Relaxed structures: amorphous SiO2/HfO2 with an oxide layer of 75% Al and 25% Bi

Each slab has the added oxide between SiO2 below and HfO2 above. Learned potentials melted, quenched and relaxed it. DFT then relaxed only its middle, for up to 12 steps.

A slab (Al6Bi2Hf24O108Si24), relaxed in r2SCAN:
164
Lattice="10.5 0 0 0 10.5 0 0 0 29" pbc="T T F"
O 1.267 0.123 5.371
O 2.345 2.781 5.543
O 0.49 7.967 5.475
O 6.557 0.323 5.565
O 9.202 10.196 5.612
O 3.813 0.568 5.683
O 9.549 5.747 5.863
Si 0.176 9.542 5.943
Si 2.338 1.19 6
O 1.743 5.409 6.028
O 5.148 8.707 5.972
O 7.135 4.186 6.189
Si 5.132 10.328 6.228
O 4.388 4.452 6.256
Si 0.481 6.482 6.261
O 7.004 6.656 6.284
Si 2.765 4.144 6.398
Si 7.849 10.387 6.496
Si 8.097 5.47 6.564
Si 6.256 7.944 6.903
Si 5.749 4.013 7.079
O 7.51 8.94 7.167
O 1.971 1.234 7.584
O 5.652 2.505 7.633
O 0.181 9.492 7.557
O 7.8 0.941 7.758
O 0.517 6.892 7.835
O 5.297 0.058 7.854
O 2.685 3.723 7.968
O 8.501 5.274 8.14
O 5.387 7.601 8.234
Si 6.307 1.23 8.405
O 5.978 4.854 8.47
Si 0.326 8.301 8.625
Si 2.272 2.344 8.713
Si 7.39 5.087 9.283
O 1.686 8.528 9.402
O 9.491 8.238 9.53
O 3.362 1.673 9.711
O 1.121 2.961 9.771
Si 5.404 8.04 9.78
O 6.425 1.183 9.991
O 6.862 8.688 10.098
O 4.157 9.006 10.108
O 7.547 3.808 10.268
O 7.661 6.343 10.253
Si 8.244 7.857 10.475
Si 2.639 8.796 10.643
O 5.074 6.777 10.749
O 10.386 5.264 10.944
Si 1.005 4.074 10.962
Si 3.212 1.059 11.219
O 2.392 4.902 11.328
O 2.273 10.231 11.269
Si 6.228 0.927 11.587
O 2.408 7.617 11.705
Si 7.096 3.79 11.811
O 4.65 0.75 11.856
O 8.643 8.072 12.017
O 2.497 2.066 12.194
O 5.889 4.789 12.174
O 6.715 2.32 12.29
Si 5.357 6.318 12.263
O 6.943 10.221 12.301
O 0.399 3.458 12.435
Si 2.446 6.154 12.392
Al 10.155 5.195 12.703
O 8.326 4.347 12.751
O 3.939 6.131 13.095
O 6.272 7.343 13.12
Al 7.407 8.748 13.054
Al 1.175 2.044 13.263
O 1.182 6.022 13.429
O 0.105 0.903 14.085
O 9.366 5.78 14.278
Si 8.293 4.528 14.419
O 7.968 9.56 14.673
O 1.924 2.627 14.751
O 9.133 3.309 14.98
Al 9.795 10.093 15.007
Bi 4.271 2.361 15.188
O 6.921 4.798 15.157
O 6.336 1.223 15.349
O 10.417 8.47 15.276
O 5.478 9.154 15.258
Bi 5.293 6.301 15.571
Hf 0.267 6.581 15.636
Si 6.681 10.185 15.574
O 3.305 0.508 15.833
Hf 0.271 2.59 15.864
Al 3.89 9.375 15.926
O 2.956 7.948 15.978
O 3.943 4.785 16.054
O 1.012 4.601 16.244
O 9.537 0.683 16.397
O 9.339 6.114 17.107
O 6.961 10.117 17.25
O 4.127 2.439 17.322
O 9.377 3.072 17.543
O 6.417 6.06 17.452
O 1.297 6.728 17.489
O 1.441 2.399 17.56
O 6.858 2.962 17.623
Hf 2.615 4.961 17.579
Hf 8.13 1.35 17.715
O 1.539 9.747 17.655
Al 2.504 8.11 17.796
O 4.08 9.441 17.822
Hf 8.019 4.714 17.853
Hf 2.855 0.879 17.955
O 3.654 6.737 18.214
Hf 5.355 2.825 19
O 4.18 4.439 19.009
Hf 10.452 6.505 19.043
Hf 5.688 9.91 19.016
O 9.533 1.037 19.124
Hf 0.2 2.904 19.12
Hf 5.344 6.213 19.13
O 9.501 8.23 19.068
Hf 0.192 9.8 19.14
O 4.335 1.013 19.349
O 1.462 4.59 19.367
O 9.377 4.76 19.368
O 6.873 1.066 19.462
O 6.282 8.072 19.513
O 1.552 1.081 19.614
O 6.721 4.623 19.558
O 1.595 8.106 19.562
O 0.35 2.846 21.193
O 5.597 2.852 21.199
O 0.342 6.35 21.197
O 5.594 6.346 21.184
O 0.344 9.84 21.199
O 5.597 9.841 21.192
O 2.874 2.844 21.392
O 8.123 2.848 21.387
O 2.868 6.345 21.385
O 8.121 6.348 21.396
O 2.872 9.844 21.387
O 8.122 9.849 21.4
Hf 1.759 1.094 21.678
Hf 7.01 1.098 21.683
Hf 1.758 4.595 21.676
Hf 7.007 4.598 21.677
Hf 1.754 8.095 21.681
Hf 7.009 8.097 21.677
Hf 4.343 2.845 22.781
Hf 9.594 2.848 22.776
Hf 4.344 6.345 22.769
Hf 9.592 6.347 22.784
Hf 4.343 9.842 22.774
Hf 9.595 9.846 22.786
O 0.388 1.097 23.149
O 5.636 1.094 23.15
O 0.387 4.598 23.149
O 5.637 4.602 23.149
O 5.636 8.091 23.145
O 3.196 1.093 23.205
O 8.447 1.103 23.21
O 3.196 4.596 23.202
O 8.445 4.595 23.206
O 0.386 8.097 23.159
O 3.196 8.095 23.201
O 8.444 8.098 23.211

A slab (Al6Bi2Hf24O108Si24), relaxed in r2SCAN:
164
Lattice="10.5 0 0 0 10.5 0 0 0 29" pbc="T T F"
O 7.506 3.908 5.239
O 5.923 6.235 5.429
O 10.264 2.8 5.517
Si 8.931 3.667 6.025
Si 6.281 4.722 6
O 1.143 0.468 6.147
O 4.933 3.802 6.072
O 3.517 6.931 6.058
O 5.306 8.948 6.071
O 2.437 2.69 6.153
O 9.44 5.187 6.335
Si 5.055 7.336 6.295
O 4.754 1.205 6.364
Si 0.943 2.064 6.432
O 1.452 8.335 6.553
Si 3.985 2.627 6.702
O 1.377 5.684 6.878
Si 4.836 10.209 7.029
Si 2.263 7.018 7.061
Si 1.723 9.815 7.132
O 8.547 2.899 7.408
O 6.855 5.044 7.49
O 3.308 9.922 7.457
Si 10.419 5.594 7.556
O 5.298 7.05 7.882
O 0.447 2.175 8.002
O 3.798 2.827 8.306
O 10.167 6.987 8.333
O 5.816 10.239 8.335
Si 6.586 6.3 8.474
O 7.691 7.498 8.539
Si 9.658 3 8.587
O 2.628 7.058 8.641
O 1.031 9.946 8.553
O 10.247 4.505 8.739
Si 9.08 7.437 9.456
O 6.636 1.653 9.724
Si 5.578 0.44 9.776
Si 3.623 2.579 9.893
O 6.217 5.766 9.943
O 9.568 8.919 9.901
O 4.047 0.987 10.038
O 9.052 2.626 9.991
Si 0.575 9.494 10.009
Si 2.497 7.079 10.238
O 2.205 3.037 10.493
O 1.733 8.479 10.598
Si 7.763 2.079 10.781
O 4.708 3.371 10.796
O 9.229 6.503 10.76
O 1.599 5.884 10.943
O 3.953 6.887 10.873
O 5.91 10.037 11.043
O 0.479 0.219 11.062
Si 5.452 6.374 11.237
O 8.341 0.794 11.571
Al 1.88 4.227 11.732
O 7.12 3.166 11.773
O 6.222 7.638 11.799
Al 0.027 6.315 11.93
Si 9.855 0.75 12.135
Si 5.612 3.637 12.116
O 10.271 2.275 12.448
O 5.48 5.225 12.362
Si 5.933 9.119 12.374
O 0.351 4.65 12.639
Bi 2.903 0.038 12.874
O 0.405 7.612 12.947
O 2.823 3.9 13.13
O 4.509 9.277 13.146
O 7.124 9.334 13.41
O 9.919 10.371 13.45
O 5.135 2.867 13.466
Si 10.184 3.432 13.591
O 8.705 3.994 13.875
Al 0.237 8.904 14.048
Si 3.698 3.129 14.231
O 7.4 6.432 14.45
O 3.099 1.577 14.47
O 1.751 9.833 14.457
Al 7.507 8.142 14.625
O 0.425 2.724 14.86
Si 8.208 5.121 14.986
O 9.251 8.466 14.984
O 9.633 5.691 15.535
Bi 8.424 0.31 15.621
O 3.707 3.76 15.702
Hf 1.474 1.241 15.841
O 7.325 4.286 16.015
O 7 9.097 16.047
Al 9.757 7.261 16.238
O 10.46 0.077 16.372
O 0.86 7.824 16.494
O 1.536 2.478 17.424
O 2.32 0.046 17.565
O 8.241 0.271 17.706
O 5.527 2.82 17.716
O 9.005 2.774 17.718
Hf 3.861 4.056 17.676
O 8.971 8.043 17.659
O 5.42 5.341 17.763
O 5.25 0.081 17.876
O 1.942 5.068 17.854
Hf 7.235 4 17.977
O 9.011 5.296 17.976
Hf 0.678 9.105 17.966
Hf 6.894 9.243 18.126
Hf 0.133 3.969 18.152
O 5.027 8.202 18.342
Al 3.785 9.532 18.337
O 2.499 8.279 18.634
O 3.553 2.652 19.229
Hf 1.917 1.414 19.271
Hf 8.882 1.416 19.282
Hf 5.418 1.501 19.285
Hf 1.881 6.483 19.328
Hf 8.954 6.735 19.334
Hf 5.524 6.546 19.352
O 0.197 0.05 19.543
O 7.215 2.549 19.539
O 0.222 7.749 19.459
O 7.214 7.775 19.5
O 0.219 2.599 19.62
O 7.151 5.265 19.748
O 7.1 0.017 19.824
O 3.611 0.075 19.824
O 0.21 5.259 19.806
O 3.705 5.565 19.756
O 1.916 1.221 21.449
O 5.417 1.225 21.449
O 1.915 6.468 21.433
O 5.413 6.472 21.433
O 8.919 6.469 21.436
O 8.917 1.22 21.45
O 1.916 3.939 21.634
O 5.418 3.943 21.636
O 8.92 3.939 21.632
O 1.915 9.194 21.641
O 5.417 9.197 21.644
O 8.915 9.193 21.64
Hf 0.168 5.056 21.915
Hf 3.666 5.055 21.915
Hf 7.17 5.055 21.913
Hf 0.166 10.308 21.932
Hf 3.666 10.307 21.931
Hf 7.167 10.309 21.934
Hf 1.917 2.471 23.032
Hf 5.418 2.473 23.031
Hf 8.919 2.473 23.031
Hf 1.915 7.714 23.022
Hf 5.415 7.715 23.022
Hf 8.916 7.717 23.024
O 0.17 1.174 23.408
O 3.667 1.173 23.407
O 7.167 1.176 23.408
O 0.167 3.618 23.45
O 3.666 3.616 23.448
O 7.17 3.618 23.446
O 0.169 6.419 23.392
O 3.665 6.418 23.39
O 7.165 6.421 23.386
O 0.164 8.861 23.454
O 3.664 8.859 23.452
O 7.167 8.861 23.455

A slab (Al6Bi2Hf24O108Si24), relaxed in r2SCAN:
164
Lattice="10.5 0 0 0 10.5 0 0 0 28" pbc="T T F"
O 0.204 5.249 5.048
O 2.096 7.242 5.181
O 9.776 2.42 5.303
O 7.091 1.838 5.449
O 10 7.893 5.404
O 7.37 8.236 5.386
O 4.869 7.239 5.517
O 8.949 10.359 5.512
Si 0.604 6.722 5.669
Si 8.625 1.405 5.935
Si 10.411 3.842 5.885
Si 3.409 7.758 6.026
Si 8.78 8.806 5.985
O 4.255 3.054 6.053
O 3.461 9.398 6.051
Si 6.324 7.329 6.239
Si 5.748 2.313 6.336
O 7.015 5.874 6.428
O 1.421 3.504 6.468
O 9.135 4.276 6.798
O 5.224 0.851 6.857
O 2.651 1.291 7.044
Si 2.862 2.906 6.975
Si 3.783 0.12 7.082
O 6.499 3.457 7.208
Si 7.624 4.631 7.252
O 0.657 6.54 7.286
O 3.221 7.095 7.504
O 8.755 1.414 7.578
O 8.639 8.682 7.634
O 6.136 8.044 7.703
Si 1.826 6.92 8.328
O 3.176 3.6 8.433
O 3.758 9.966 8.543
Si 7.291 8.768 8.593
O 7.843 4.937 8.816
O 7.026 10.352 8.841
O 1.554 8.351 8.938
Si 8.16 1.031 9.005
O 2.013 5.741 9.416
Si 2.605 9.416 9.584
O 7.65 2.416 9.684
O 9.461 0.599 9.789
Si 2.997 4.51 9.762
O 7.683 8.189 10.029
Si 7.885 3.949 10.111
O 1.454 10.428 10.068
O 4.4 5.078 10.35
O 3.406 8.625 10.753
Si 0.103 0.318 10.864
O 2.351 3.575 10.913
O 9.19 4.353 10.992
O 6.64 4.065 11.272
O 3.351 1.045 11.365
O 6.19 6.718 11.38
Si 5.473 5.292 11.545
Si 7.483 7.686 11.546
O 0.644 1.708 11.565
Si 2.204 2.149 11.611
O 9.867 9.848 11.903
O 8.687 6.736 12.024
O 2.081 6.856 12.291
Si 3.094 8.123 12.263
Si 9.183 5.238 12.41
O 7.676 1.452 12.679
O 7.369 8.915 12.66
Al 7.223 3.08 12.937
Al 8.494 10.434 12.938
Al 3.287 0.403 13.023
O 5.004 5.069 13.037
O 2.313 9.405 12.973
O 0.071 5.514 13.149
O 4.399 7.797 13.095
O 2.54 2.08 13.298
O 8.227 4.412 13.391
Si 1.577 5.928 13.537
O 2.356 4.536 13.64
O 4.717 0.204 13.92
O 9.651 0.118 14.272
O 6.072 3.086 14.303
Si 2.087 3.184 14.478
Bi 5.792 8.579 14.539
Bi 0.555 8.888 14.481
O 0.566 2.812 14.812
O 1.769 6.762 14.913
Hf 5.402 5.003 15.038
O 1.561 0.092 15.23
Hf 5.734 1.337 15.204
O 6.695 6.513 15.2
O 7.112 10.422 15.173
Al 0.095 1.214 15.298
O 3.116 3.169 15.693
O 4.083 5.651 16.378
O 4.37 0.93 16.602
O 9.498 1.067 16.658
O 3.696 8.546 16.746
O 8.96 8.474 16.706
O 6.237 4.394 16.793
O 1.154 8.538 16.787
O 6.859 1.781 17.014
O 8.671 4.928 17.012
Hf 2.422 6.774 17.019
O 6.469 8.555 17.035
O 1.416 4.888 17.069
Hf 7.743 6.786 17.122
O 1.58 1.634 17.197
Hf 7.851 10.238 17.181
Hf 2.536 10.256 17.173
Al 2.311 3.284 17.373
Al 7.629 3.446 17.561
O 3.874 3.26 18.291
Hf 5.187 1.513 18.419
Hf 10.431 1.478 18.444
Hf 10.296 4.938 18.381
Hf 4.989 5.003 18.358
Hf 4.973 8.51 18.398
Hf 10.322 8.477 18.391
O 9.148 3.081 18.486
O 3.857 6.735 18.608
O 9.199 6.767 18.594
O 6.446 6.587 18.708
O 9.185 10.198 18.719
O 3.917 10.277 18.729
O 1.198 6.809 18.771
O 1.234 10.164 18.811
O 6.474 10.352 18.802
O 1.155 3.281 18.918
O 6.42 3.312 18.947
O 0.04 1.491 20.519
O 5.288 1.49 20.52
O 0.039 4.989 20.516
O 5.288 4.99 20.521
O 0.038 8.495 20.518
O 5.289 8.489 20.518
O 2.568 1.494 20.713
O 7.817 1.487 20.718
O 2.567 4.993 20.715
O 7.815 4.986 20.715
O 2.566 8.495 20.71
O 7.816 8.491 20.716
Hf 1.453 3.243 21.001
Hf 6.702 3.237 21.005
Hf 1.453 6.745 20.998
Hf 6.703 6.739 21.003
Hf 1.45 10.244 20.999
Hf 6.702 10.24 21.004
Hf 4.036 1.491 22.105
Hf 9.29 1.489 22.107
Hf 4.039 4.992 22.106
Hf 9.29 4.988 22.102
Hf 4.036 8.493 22.102
Hf 9.289 8.492 22.104
O 0.084 3.243 22.475
O 2.891 3.244 22.53
O 5.333 3.24 22.478
O 8.143 3.24 22.532
O 0.085 6.744 22.472
O 2.893 6.744 22.525
O 5.335 6.744 22.478
O 8.145 6.739 22.527
O 0.08 10.244 22.474
O 2.886 10.244 22.529
O 5.327 10.24 22.472
O 8.138 10.24 22.537

A slab (Al6Bi2Hf24O108Si24), relaxed in r2SCAN:
164
Lattice="10.5 0 0 0 10.5 0 0 0 29" pbc="T T F"
O 5.003 0.852 5.346
O 7.592 0.254 5.355
O 8.409 8.034 5.36
O 2.281 0.068 5.632
O 10.147 10.115 5.581
O 7.334 5.437 5.732
O 4.732 4.597 5.795
O 6.743 2.852 5.901
Si 8.635 9.6 5.883
Si 6.46 1.243 6.015
Si 3.574 0.929 6.144
O 3.147 2.494 6.098
O 2.041 4.934 6.069
O 9.927 5.965 6.165
Si 8.407 6.592 6.191
Si 6.264 4.363 6.35
Si 3.355 4.049 6.484
Si 0.918 10.482 6.53
Si 0.693 5.272 6.936
O 0.814 1.424 7.252
O 8.428 9.501 7.492
O 3.861 0.274 7.619
O 6.341 0.931 7.608
O 0.218 3.897 7.601
O 7.872 6.981 7.683
O 0.94 9.397 7.734
O 5.873 8.886 7.799
O 6.105 4.55 7.982
O 3.555 4.084 8.109
O 1.153 6.205 8.164
Si 7.405 8.448 8.187
Si 0.314 2.493 8.342
Si 5.293 10.36 8.26
O 9.287 2.164 8.735
Si 4.897 4.13 9.023
Si 0.532 9.414 9.324
O 1.212 2.41 9.728
Si 1.029 6.596 9.7
O 5.337 2.763 9.753
O 0.111 7.924 9.769
O 7.435 8.566 9.807
O 5.306 10.227 9.849
O 9.798 10.369 9.778
Si 9.028 1.278 10.07
O 2.547 6.911 10.149
O 4.575 5.19 10.219
O 1.86 9.78 10.191
O 7.463 1.304 10.413
O 5.064 7.699 10.494
O 0.322 5.469 10.604
Si 6.054 8.943 10.567
Si 3.977 6.567 10.813
Si 6.391 2.422 10.958
Si 0.859 2.231 11.338
O 9.763 1.938 11.365
O 7.031 3.722 11.595
Si 2.218 10.002 11.752
O 3.787 10.139 12.008
O 1.58 0.97 12.088
O 5.506 1.643 12.099
O 6.316 9.513 12.06
O 1.185 3.588 12.168
Si 0.34 5.016 12.171
O 3.668 6.637 12.406
Si 5.216 0.115 12.525
O 1.827 8.697 12.675
O 9.417 4.796 12.82
Al 7.702 4.495 13.013
O 1.168 6.146 13.004
Si 2.372 7.223 13.219
O 6.866 5.956 13.546
O 5.2 0.195 14.13
O 7.526 3.329 14.373
Bi 4.344 2.609 14.762
O 2.78 7.287 14.782
O 2.364 2.368 15.04
Si 7.11 6.598 15.002
O 8.714 6.845 15.183
O 6.457 8.119 15.319
O 10.027 2.026 15.636
Hf 6.154 10.041 15.759
O 1.124 5.361 15.857
O 7.748 0.641 15.972
Hf 8.202 2.753 16.028
Hf 0.951 3.263 16.052
O 3.823 4.687 16.104
O 6.555 5.483 16.097
Al 2.717 6.106 16.055
Al 9.997 6.167 16.091
O 4.846 1.214 16.317
Bi 9.785 9.699 16.254
O 9.477 4.495 16.656
O 10.454 7.68 16.983
Hf 5.361 4.65 17.45
O 6.681 3.054 17.467
O 2.944 6.804 17.732
O 5.735 9.716 17.775
O 1.178 2.628 17.883
O 8.472 9.201 17.889
O 0.232 10.498 18.004
O 5.569 6.535 18.194
O 3.179 9.897 18.15
Hf 4.515 1.029 18.297
O 3.953 2.958 18.281
O 9.071 2.81 18.398
O 8.688 6.315 18.359
Al 9.499 4.649 18.522
Hf 4.464 8.18 18.479
Al 9.588 7.882 18.604
Al 10.1 1.442 18.88
O 0.646 4.995 19.067
O 6.138 1.122 19.493
Hf 7.295 2.864 19.514
Hf 2.302 2.957 19.52
O 6.117 4.529 19.489
Hf 1.945 6.402 19.544
O 0.67 8.12 19.495
Hf 7.28 9.811 19.489
Hf 7.077 6.384 19.632
Hf 1.712 9.963 19.559
O 5.983 8.26 19.873
O 8.644 0.941 19.951
O 3.314 1.14 20.007
O 0.871 1.291 20.05
O 8.534 4.576 20.08
O 3.119 4.769 20.05
O 3.232 8.111 20.052
O 8.52 8.14 20.093
O 2.107 2.892 21.679
O 7.355 2.895 21.69
O 2.104 6.396 21.683
O 7.351 6.398 21.696
O 2.102 9.887 21.679
O 7.349 9.891 21.692
O 4.635 2.891 21.88
O 9.882 2.893 21.884
O 4.634 6.391 21.877
O 9.88 6.393 21.884
O 4.631 9.889 21.885
O 9.878 9.889 21.888
Hf 3.522 1.14 22.162
Hf 8.77 1.141 22.174
Hf 3.52 4.641 22.162
Hf 8.768 4.642 22.177
Hf 3.517 8.139 22.165
Hf 8.764 8.141 22.178
Hf 0.86 2.889 23.267
Hf 6.105 2.89 23.274
Hf 0.855 6.39 23.27
Hf 6.099 6.39 23.277
Hf 0.858 9.887 23.269
Hf 6.103 9.889 23.277
O 2.153 1.137 23.633
O 7.4 1.143 23.645
O 2.153 4.636 23.636
O 2.153 8.143 23.643
O 4.958 1.142 23.696
O 10.213 1.141 23.696
O 4.957 4.643 23.693
O 7.399 4.638 23.651
O 10.212 4.643 23.698
O 4.956 8.137 23.696
O 7.4 8.145 23.657
O 10.211 8.138 23.701

A slab (Al6Bi2Hf24O108Si24), relaxed in r2SCAN:
164
Lattice="10.5 0 0 0 10.5 0 0 0 29" pbc="T T F"
O 1.678 7.81 5.219
O 2.26 10.498 5.452
O 1.025 2.388 5.662
O 1.518 5.007 5.717
O 9.948 6.637 5.684
O 4.038 8.484 5.871
O 7.526 5.428 5.99
Si 1.042 6.544 6.001
Si 2.509 8.99 5.977
Si 2.102 1.363 6.327
O 3.497 2.172 6.317
O 5.747 3.474 6.392
Si 0.705 3.779 6.437
O 9.637 4.157 6.41
O 5.216 6.1 6.352
O 5.687 0.768 6.477
Si 9.001 5.64 6.539
Si 6.244 4.941 6.838
Si 4.978 2.168 6.931
Si 4.938 7.596 6.88
O 6.199 8.6 7.152
O 2.074 9.091 7.53
O 1.365 6.654 7.6
Si 6.011 10.142 7.618
O 1.629 1.094 7.876
O 0.963 3.523 8.039
O 8.922 6.267 8.031
O 4.189 7.248 8.248
O 7.383 0.137 8.286
O 9.574 1.588 8.335
O 6.573 4.87 8.445
Si 1.471 7.997 8.525
O 4.911 2.234 8.575
O 4.709 10.22 8.644
Si 0.591 2.062 8.679
O 10.448 8.305 8.952
Si 8.236 1.189 9.154
O 7.493 2.605 9.27
Si 9.469 7.068 9.303
Si 4.59 0.99 9.672
Si 6.935 4.015 9.787
Si 3.856 7.274 9.809
O 2.28 7.742 9.861
O 0.832 2.292 10.236
O 8.278 7.689 10.195
O 10.329 6.018 10.267
O 8.06 4.913 10.478
O 3.318 0.395 10.551
O 8.606 0.668 10.648
O 3.8 5.869 10.582
O 4.539 8.447 10.677
O 5.609 1.293 10.913
O 5.946 3.77 11.051
Si 9.324 5.3 11.345
Si 3.678 9.574 11.502
Si 0.488 2.683 11.753
Si 8.445 7.987 11.8
O 9.919 3.916 11.948
Si 5.624 2.509 12.038
O 9.614 9.139 11.963
Si 9.263 0.227 12.076
Bi 2.415 6.143 12.137
O 2.321 8.963 12.188
O 0.02 1.255 12.377
O 1.785 3.348 12.443
O 8.974 6.505 12.41
O 7.089 8.534 12.373
O 4.22 2.866 12.717
O 4.578 9.958 12.768
O 6.612 2.195 13.291
O 3.967 6.417 13.32
O 8.346 0.405 13.365
Al 5.939 9.152 13.493
Si 2.873 2.84 13.599
O 2.446 1.37 14.029
Hf 2.054 9.965 13.965
Si 7.293 1.128 14.367
O 5.932 7.933 14.736
O 0.279 9.582 14.65
O 2.741 3.897 14.787
O 6.291 10.384 14.783
Hf 4.597 6.503 15.191
O 3.22 9.209 15.227
O 5.636 4.93 15.615
O 7.92 1.691 15.724
Bi 9.5 4.929 15.842
O 2.786 6.771 16.081
O 10.273 6.82 16.163
Al 6.304 8.996 16.234
Hf 9.988 8.953 16.31
O 8.032 8.773 16.403
Al 2.562 3.51 16.53
O 4.275 2.776 16.641
O 0.848 4.448 16.663
Al 3.031 8.545 16.84
Al 5.673 3.83 16.993
O 4.911 7.893 16.95
O 1.956 2.011 17.316
O 1.186 8.486 17.308
O 9.844 0.183 17.453
Hf 1.429 6.344 17.52
O 6.171 10.25 17.664
Hf 7.968 1.113 17.823
O 3.028 4.822 17.797
O 8.94 5.164 17.836
O 3.358 10.068 17.826
O 6.403 2.411 17.863
Hf 4.523 1.293 18.022
O 6.094 5.147 18.13
Hf 0.656 1.343 18.578
O 9.326 2.467 18.603
O 2.878 7.495 18.608
Al 7.568 5.887 18.709
Hf 4.796 6.678 18.761
O 6.873 7.492 18.931
O 3.93 2.519 19.389
O 0.954 5.51 19.515
Hf 9.879 4.199 19.613
O 7.835 0.23 19.73
Hf 2.815 4.026 19.697
Hf 3.017 9.303 19.689
Hf 6.364 9.363 19.657
O 1.03 2.937 19.833
O 1.393 0.08 19.939
O 4.673 0.124 19.98
O 4.716 8.16 20.08
O 4.273 5.409 20.157
O 8.289 5.355 20.178
O 2.858 9.481 21.75
O 9.858 9.486 21.748
O 2.856 4.23 21.761
O 6.358 4.231 21.762
O 9.859 4.232 21.764
O 6.355 9.483 21.75
O 2.857 1.507 21.945
O 6.357 1.507 21.948
O 9.857 1.512 21.946
O 9.858 6.758 21.944
O 2.858 6.754 21.956
O 6.359 6.755 21.954
Hf 1.107 0.392 22.232
Hf 4.606 0.391 22.23
Hf 8.107 0.394 22.231
Hf 1.107 5.64 22.245
Hf 4.608 5.641 22.246
Hf 8.108 5.64 22.246
Hf 2.857 2.973 23.34
Hf 6.357 2.973 23.342
Hf 9.858 2.973 23.344
Hf 2.858 8.229 23.337
Hf 6.359 8.23 23.337
Hf 9.858 8.228 23.331
O 1.109 4.266 23.717
O 4.606 4.266 23.715
O 8.106 4.266 23.718
O 1.106 9.519 23.703
O 4.606 9.52 23.704
O 8.104 9.519 23.7
O 1.107 1.824 23.763
O 4.606 1.824 23.761
O 8.107 1.824 23.765
O 1.103 7.079 23.766
O 4.608 7.079 23.769
O 8.111 7.08 23.766

A slab (Al6Bi2Hf24O108Si24), relaxed in r2SCAN:
164
Lattice="10.5 0 0 0 10.5 0 0 0 29" pbc="T T F"
O 0.426 2.668 5.332
O 5.72 2.302 5.397
O 3.056 2.138 5.454
O 8.345 2.953 5.485
O 6.562 4.777 5.963
Si 6.883 3.196 6.092
Si 4.426 1.811 6.245
Si 9.728 3.36 6.193
Si 1.737 2.535 6.288
O 10.031 4.957 6.318
O 4.343 6.039 6.287
O 3.531 8.483 6.365
O 1.696 6.511 6.466
O 4.562 0.267 6.622
Si 3.181 6.99 6.867
Si 5.746 5.693 7.012
O 1.871 3.975 7.056
Si 0.891 5.282 7.158
O 1.403 1.349 7.364
O 6.633 6.939 7.5
Si 4.098 9.515 7.488
O 4.299 2.592 7.668
O 6.863 2.815 7.687
O 9.836 2.84 7.747
O 9.449 0.381 8.222
Si 0.095 1.511 8.32
O 5.412 4.876 8.373
O 5.341 8.984 8.377
Si 5.512 3.273 8.487
O 3.284 7.019 8.502
O 7.892 8.933 8.549
O 2.936 9.624 8.64
O 0.522 5.616 8.696
Si 6.588 8.017 8.704
Si 8.651 10.092 9.369
Si 2.898 8.221 9.56
O 0.589 1.716 9.831
O 5.483 2.726 9.973
O 1.431 7.746 10.03
Si 0.677 6.315 10.12
O 6.394 7.335 10.118
O 9.688 9.325 10.32
O 7.814 0.523 10.414
O 9.743 6.75 10.723
O 2.991 2.449 10.789
O 3.744 8.185 10.962
Si 1.545 1.848 11.128
O 1.28 5.269 11.19
Si 4.568 2.364 11.27
Si 9.513 8.177 11.429
O 7.317 5.409 11.544
Si 6.862 6.949 11.592
O 8.091 2.792 11.677
O 4.768 0.876 11.795
O 1.546 0.385 11.872
Si 8.063 1.172 11.906
O 8.024 7.993 12.065
O 0.802 2.853 12.159
O 5.003 3.463 12.366
Si 8.081 4.246 12.358
O 9.516 0.699 12.507
Si 0.666 4.432 12.454
Si 4.167 7.993 12.518
O 0.073 8.703 12.535
O 5.605 7.209 12.594
O 9.581 4.733 12.685
Si 0.329 10.294 12.769
O 7.05 0.745 13.061
Al 5.345 0.301 13.343
O 4.206 9.354 13.37
O 3.16 7.059 13.485
O 7.264 4.19 13.79
O 1.43 4.811 13.778
Al 5.53 3.542 14.013
Al 2.849 5.505 14.373
O 0.681 10.399 14.364
O 4.962 1.71 14.528
O 3.995 4.242 14.681
O 0.521 7.263 14.72
O 6.127 9.768 14.943
O 8.486 7.818 15.114
O 1.8 2.328 15.225
O 8.969 2.631 15.198
Bi 2.253 8.355 15.156
Hf 0.003 1.498 15.464
Al 7.978 4.013 15.482
Si 9.751 6.958 15.61
Hf 3.595 2.507 15.764
O 6.189 3.69 15.843
Hf 6.7 8.055 15.773
O 9.091 5.442 15.861
O 5.641 6.428 15.868
O 2.601 6.239 16.014
Bi 6.953 0.7 16.277
O 9.049 0.251 16.49
O 10.186 7.255 17.199
O 3.618 1.272 17.389
O 0.42 1.761 17.431
O 3.93 3.867 17.426
Hf 5.811 5.117 17.36
O 7.073 9.214 17.372
O 3.443 9.134 17.464
O 7.797 4.039 17.564
O 0.589 4.563 17.807
O 0.791 9.83 17.807
Hf 2.496 5.409 17.86
O 7.283 6.574 17.943
Al 9.807 0.345 18.092
Hf 9.229 5.509 18.076
Al 2.45 0.059 18.2
O 4.378 6.299 18.33
O 5.918 1.649 18.849
O 2.012 6.945 19.004
Hf 0.455 8.194 19.047
O 9.165 1.647 19.143
Hf 4.054 2.563 19.082
Hf 0.591 2.905 19.086
Hf 3.922 8.109 19.068
Hf 7.589 8.222 19.091
Hf 7.488 2.8 19.2
O 2.222 1.538 19.35
O 9.224 9.527 19.358
O 5.799 4.143 19.491
O 9.325 6.963 19.502
O 2.394 4.079 19.553
O 9.3 4.159 19.641
O 5.741 8.918 19.607
O 2.326 9.396 19.672
O 0.523 2.957 21.24
O 4.026 2.957 21.236
O 7.533 2.954 21.24
O 0.523 8.208 21.229
O 4.024 8.209 21.23
O 7.528 8.204 21.232
O 0.523 0.235 21.423
O 4.027 0.235 21.426
O 7.526 0.232 21.421
O 0.521 5.482 21.431
O 4.023 5.481 21.433
O 7.526 5.481 21.432
Hf 2.271 4.367 21.722
Hf 5.774 4.369 21.724
Hf 9.273 4.364 21.727
Hf 2.273 9.62 21.71
Hf 5.775 9.618 21.713
Hf 9.274 9.614 21.709
Hf 0.523 1.699 22.819
Hf 4.026 1.703 22.818
Hf 7.527 1.697 22.819
Hf 0.522 6.956 22.815
Hf 4.021 6.957 22.816
Hf 7.524 6.954 22.818
O 9.272 0.548 23.239
O 2.274 0.553 23.238
O 5.778 0.553 23.242
O 2.276 2.994 23.193
O 5.773 2.995 23.193
O 9.275 2.991 23.201
O 2.271 5.807 23.246
O 5.773 5.809 23.245
O 9.271 5.805 23.249
O 2.27 8.248 23.182
O 5.77 8.249 23.188
O 9.274 8.246 23.188
